Relaxed surfaces of Ba4TiMn3O12 (R-3m)

Miller indices refer to the conventional cell with roughly a = 5.7 Å, c = 27.8 Å. A slab's termination, or an adsorbate's site, needn't be the most stable one. Unless it was free, the lattice is the bulk crystal's, which may come from another functional.

A (01-12) slab with H added as an adsorbate (16 Ba, 1 H, 12 Mn, 48 O and 4 Ti atoms, net moment 1 μB), relaxed in r2SCAN with the first 22 atoms held:
81
Lattice="5.6599 0 0 0 19.5888 0 0 0 25.8189" pbc="T T F"
O 2.827 11.751 6.772
Ba 5.657 12.101 6.862
Ba 2.826 9.265 7.473
O 5.656 9.258 7.489
Ba 5.657 6.374 8.211
O 1.542 13.772 8.216
O 4.111 13.772 8.216
O 1.594 3.908 8.303
O 4.058 3.908 8.303
O 2.826 6.538 8.285
O 2.826 16.345 8.32
Ba 5.656 16.277 8.275
Mn 2.827 12.372 8.471
Mn 2.826 2.511 8.755
O 1.397 11.13 8.974
O 4.257 11.13 8.974
O 1.416 1.331 9.06
O 4.235 1.331 9.061
Mn 2.826 4.894 9.24
Ti 5.656 9.777 9.272
Mn 2.826 14.715 9.255
Ti 5.656 0.092 9.584
O 1.442 8.463 9.697
O 4.211 8.463 9.697
O 1.354 18.254 9.657
O 4.3 18.254 9.657
Mn 2.826 17.106 9.983
Mn 2.827 7.235 10.077
O 1.562 5.836 10.331
O 4.091 5.835 10.331
O 2.826 13.153 10.306
O 1.576 15.655 10.333
O 4.078 15.655 10.333
O 2.826 3.294 10.375
Ba 5.656 3.373 10.51
Ba 5.657 13.058 10.609
Ba 2.826 10.475 11.33
O 5.657 0.43 11.359
Ba 2.826 0.661 11.374
O 5.657 10.279 11.368
Ba 5.657 7.552 11.996
O 2.827 7.656 11.964
Ba 5.657 17.211 12.001
O 2.828 17.496 12
Ba 2.827 14.553 12.743
O 5.658 4.742 12.812
Ba 2.827 4.858 12.848
O 1.266 2.275 12.964
O 4.39 2.275 12.965
O 1.261 12.176 12.975
O 4.394 12.177 12.976
O 5.658 14.687 13.029
Mn 5.657 0.939 13.307
Mn 5.657 10.656 13.256
O 1.473 9.536 13.628
O 4.18 9.536 13.629
O 1.431 19.263 13.695
O 4.228 19.263 13.695
Ti 2.828 8.04 13.767
Ti 2.827 17.918 13.766
Mn 5.659 3.345 14
Mn 5.658 13.061 14.062
O 1.436 6.9 14.293
O 4.219 6.9 14.291
O 1.466 16.685 14.416
O 4.193 16.685 14.418
Mn 5.658 5.704 14.736
Mn 5.658 15.399 14.887
O 5.659 1.598 15.029
O 1.245 4.235 15
O 4.412 4.234 15
Ba 2.827 11.445 15.038
O 5.657 11.448 14.994
Ba 2.828 1.912 15.147
O 1.281 14.016 15.112
O 4.377 14.017 15.113
Ba 5.655 18.511 15.884
Ba 2.828 15.659 16.493
O 2.827 18.682 16.523
O 0.002 16.002 16.583
H 2.821 18.901 17.462

A (01-12) slab with H added as an adsorbate (16 Ba, 1 H, 12 Mn, 48 O and 4 Ti atoms, net moment 1 μB), relaxed in r2SCAN with the first 22 atoms held:
81
Lattice="5.6599 0 0 0 19.5888 0 0 0 25.8189" pbc="T T F"
O 2.827 11.751 6.772
Ba 5.657 12.101 6.862
Ba 2.826 9.265 7.473
O 5.656 9.258 7.489
Ba 5.657 6.374 8.211
O 1.542 13.772 8.216
O 4.111 13.772 8.216
O 1.594 3.908 8.303
O 4.058 3.908 8.303
O 2.826 6.538 8.285
O 2.826 16.345 8.32
Ba 5.656 16.277 8.275
Mn 2.827 12.372 8.471
Mn 2.826 2.511 8.755
O 1.397 11.13 8.974
O 4.257 11.13 8.974
O 1.416 1.331 9.06
O 4.235 1.331 9.061
Mn 2.826 4.894 9.24
Ti 5.656 9.777 9.272
Mn 2.826 14.715 9.255
Ti 5.656 0.092 9.584
O 1.439 8.452 9.707
O 4.208 8.459 9.722
O 1.343 18.268 9.67
O 4.306 18.27 9.674
Mn 2.824 7.229 10.072
Mn 2.825 17.109 10.059
O 1.558 5.839 10.339
O 4.089 5.841 10.338
O 2.827 13.125 10.307
O 1.569 15.629 10.338
O 4.084 15.63 10.339
O 2.824 3.307 10.371
Ba 5.649 3.336 10.509
Ba 5.658 13.124 10.596
O 0.001 0.495 11.347
Ba 2.833 10.525 11.294
Ba 2.824 0.576 11.367
O 0.02 10.234 11.384
Ba 5.659 7.481 11.932
O 2.824 17.497 11.94
O 2.802 7.618 12.018
Ba 5.655 17.259 12.007
Ba 2.828 14.7 12.709
Ba 2.782 4.799 12.832
O 5.594 4.798 12.854
O 1.257 2.344 12.973
O 4.37 2.304 12.952
O 1.265 12.119 12.969
O 4.415 12.11 12.966
O 5.658 14.622 13.004
Mn 0.038 10.68 13.24
Mn 5.651 0.944 13.27
O 4.224 9.461 13.639
O 1.391 19.295 13.628
O 4.274 19.278 13.624
O 1.49 9.493 13.69
Ti 2.929 8.164 13.754
Mn 5.621 3.332 14.001
Mn 5.658 13.055 14.063
Ti 2.825 18.009 14.053
O 1.419 16.621 14.345
O 4.228 16.613 14.346
O 4.048 6.85 14.409
O 1.167 7.081 14.606
H 0.66 7.903 14.699
Mn 5.475 5.628 14.844
Mn 5.657 15.4 14.844
O 5.644 1.611 15.013
O 4.308 4.162 15.017
O 1.155 4.29 15.036
O 0.007 11.419 14.993
Ba 2.806 1.84 15.123
Ba 2.833 11.57 15.058
O 1.286 13.979 15.097
O 4.372 13.973 15.096
O 2.828 18.477 15.845
Ba 5.653 18.507 15.847
Ba 2.826 15.68 16.453
O 5.655 16.003 16.546

A (01-12) slab with H added as an adsorbate (16 Ba, 1 H, 12 Mn, 48 O and 4 Ti atoms, net moment 1 μB), relaxed in r2SCAN with the first 22 atoms held:
81
Lattice="5.6599 0 0 0 19.5888 0 0 0 25.8189" pbc="T T F"
O 2.827 11.751 6.772
Ba 5.657 12.101 6.862
Ba 2.826 9.265 7.473
O 5.656 9.258 7.489
Ba 5.657 6.374 8.211
O 1.542 13.772 8.216
O 4.111 13.772 8.216
O 1.594 3.908 8.303
O 4.058 3.908 8.303
O 2.826 6.538 8.285
O 2.826 16.345 8.32
Ba 5.656 16.277 8.275
Mn 2.827 12.372 8.471
Mn 2.826 2.511 8.755
O 1.397 11.13 8.974
O 4.257 11.13 8.974
O 1.416 1.331 9.06
O 4.235 1.331 9.061
Mn 2.826 4.894 9.24
Ti 5.656 9.777 9.272
Mn 2.826 14.715 9.255
Ti 5.656 0.092 9.584
O 1.42 8.45 9.699
O 4.192 8.48 9.726
O 1.342 18.268 9.671
O 4.306 18.27 9.673
Mn 2.802 7.234 10.076
Mn 2.825 17.11 10.059
O 1.549 5.839 10.335
O 4.076 5.849 10.341
O 2.832 13.123 10.307
O 1.569 15.627 10.339
O 4.084 15.63 10.339
O 2.823 3.307 10.37
Ba 5.645 3.329 10.503
Ba 0.009 13.134 10.599
O 5.656 0.495 11.347
Ba 2.866 10.508 11.308
Ba 2.82 0.577 11.367
O 0.059 10.243 11.432
Ba 5.588 7.463 11.921
O 2.822 17.499 11.938
O 2.782 7.66 11.999
Ba 5.654 17.27 12.011
Ba 2.837 14.726 12.715
Ba 2.759 4.775 12.822
O 5.568 4.773 12.82
O 1.241 2.341 12.966
O 4.349 2.297 12.958
O 4.469 12.081 13.008
O 1.327 12.195 12.963
O 5.659 14.649 13.016
Mn 5.642 0.954 13.272
Mn 0.161 10.746 13.26
O 1.392 19.31 13.633
O 4.272 19.277 13.625
O 1.666 9.611 13.716
Ti 2.661 7.966 13.805
O 4.442 9.424 13.841
Mn 5.602 3.341 13.997
Mn 0.043 13.095 14.087
Ti 2.821 18.038 14.065
O 1.265 6.94 14.294
O 4.097 6.924 14.411
H 4.954 8.833 14.416
O 4.223 16.626 14.363
O 1.412 16.652 14.356
Mn 5.526 5.671 14.77
Mn 0.002 15.437 14.858
O 5.629 1.619 15.015
O 4.319 4.216 15.004
O 1.158 4.274 15.012
O 0.132 11.475 15.024
Ba 2.792 1.877 15.129
Ba 2.899 11.606 15.103
O 1.313 14.032 15.107
O 4.399 13.984 15.117
O 2.827 18.503 15.855
Ba 5.65 18.538 15.857
Ba 2.833 15.716 16.466
O 5.659 16.034 16.561

A (01-12) slab (16 Ba, 12 Mn, 48 O and 4 Ti atoms), relaxed in r2SCAN with the first 22 atoms held:
80
Lattice="5.6599 0 0 0 19.5888 0 0 0 25.8189" pbc="T T F"
O 2.827 11.751 6.772
Ba 5.657 12.101 6.862
Ba 2.826 9.265 7.473
O 5.656 9.258 7.489
Ba 5.657 6.374 8.211
O 1.542 13.772 8.216
O 4.111 13.772 8.216
O 1.594 3.908 8.303
O 4.058 3.908 8.303
O 2.826 6.538 8.285
O 2.826 16.345 8.32
Ba 5.656 16.277 8.275
Mn 2.827 12.372 8.471
Mn 2.826 2.511 8.755
O 1.397 11.13 8.974
O 4.257 11.13 8.974
O 1.416 1.331 9.06
O 4.235 1.331 9.061
Mn 2.826 4.894 9.24
Ti 5.656 9.777 9.272
Mn 2.826 14.715 9.255
Ti 5.656 0.092 9.584
O 1.444 8.452 9.694
O 4.208 8.452 9.694
O 1.343 18.277 9.677
O 4.309 18.277 9.677
Mn 2.826 7.23 10.068
Mn 2.826 17.105 10.06
O 1.558 5.827 10.342
O 4.093 5.828 10.343
O 2.827 13.131 10.308
O 1.571 15.636 10.34
O 4.082 15.636 10.34
O 2.826 3.297 10.372
Ba 5.656 3.337 10.481
Ba 5.657 13.095 10.602
Ba 2.827 10.51 11.312
O 5.656 0.509 11.353
Ba 2.826 0.57 11.364
O 5.656 10.245 11.371
O 2.826 17.502 11.947
O 2.824 7.65 11.964
Ba 5.656 7.588 11.952
Ba 5.656 17.239 12.007
Ba 2.827 14.654 12.716
Ba 2.827 4.821 12.837
O 5.656 4.86 12.945
O 1.263 2.329 12.976
O 4.389 2.33 12.975
O 1.251 12.11 12.977
O 4.4 12.112 12.977
O 5.657 14.616 13.008
Mn 5.656 0.928 13.249
Mn 5.657 10.642 13.257
O 1.479 9.471 13.641
O 4.173 9.47 13.637
O 1.378 19.294 13.623
O 4.274 19.294 13.623
Ti 2.826 8.066 13.732
Ti 2.827 17.97 14.046
Mn 5.656 3.264 14.078
Mn 5.656 13.032 14.061
O 1.406 6.826 14.255
O 4.247 6.827 14.258
O 1.427 16.616 14.344
O 4.226 16.617 14.343
Mn 5.656 5.647 14.562
Mn 5.657 15.375 14.846
O 5.655 1.62 15.033
O 4.424 4.25 15.014
O 1.229 4.25 15.014
O 5.655 11.402 14.996
Ba 2.827 11.474 15.043
Ba 2.826 1.78 15.106
O 1.281 13.975 15.1
O 4.372 13.975 15.1
O 2.826 18.49 15.829
Ba 5.657 18.481 15.845
Ba 2.827 15.646 16.456
O 5.657 15.996 16.545
